Relaxed structures: P42/mnm IrO2(110) on Fm-3m NdSb(100)

2 cells of IrO2(110) on 2 of NdSb(100), with [1-10] along [001]; the film is strained by +1.1% and +1.0% in the plane and −0.3% along its normal. The learned potential PET-MAD placed the film on the substrate, for up to three pairs of terminations. DFT then relaxed up to 6 Å on each side of the interface, with the rest of the substrate held and the rest of the film rigid, and the same atoms of each slab alone.

The strained slab of P42/mnm IrO2(110) alone (16 Ir and 32 O atoms), relaxed in r2SCAN+rVV10:
48
Lattice="4.5158 4.5158 0 -4.5158 4.5158 0 0 0 25.6" pbc="T T F"
O 1.348 3.05 6.901
O -0.91 5.308 6.902
O -1.178 2.782 8.037
O -3.436 5.039 8.037
O 1.616 5.576 8.038
O -0.642 7.834 8.038
Ir 0.219 4.179 8.054
Ir 3.606 5.308 8.134
Ir -2.039 6.437 8.054
Ir 1.348 7.566 8.135
O 1.345 3.047 9.273
O -0.913 5.305 9.273
O 3.598 5.298 10.037
O 1.34 7.556 10.037
Ir 1.341 3.043 11.216
O -0.65 3.309 11.217
O 1.073 5.033 11.219
Ir -0.917 5.301 11.216
O -2.908 5.567 11.217
Ir 2.47 6.428 11.227
O -1.184 7.291 11.219
Ir 0.212 8.686 11.227
O 3.597 5.297 12.424
O 1.339 7.555 12.424
O 1.341 3.044 13.177
O -0.917 5.302 13.177
O -1.183 2.778 14.377
Ir 0.212 4.172 14.387
O -3.44 5.036 14.377
Ir 3.599 5.303 14.388
O 1.605 5.566 14.405
Ir -2.046 6.43 14.387
Ir 1.341 7.561 14.388
O -0.653 7.824 14.405
O 1.321 3.023 15.575
O -0.937 5.281 15.575
O 3.62 5.328 16.329
O 1.362 7.586 16.329
Ir 1.367 3.077 17.488
Ir -0.891 5.335 17.488
O -0.618 3.347 17.617
O 1.096 5.061 17.605
O -2.876 5.605 17.617
Ir 2.498 6.462 17.573
O -1.162 7.319 17.605
Ir 0.239 8.72 17.573
O 3.622 5.329 18.707
O 1.364 7.587 18.707
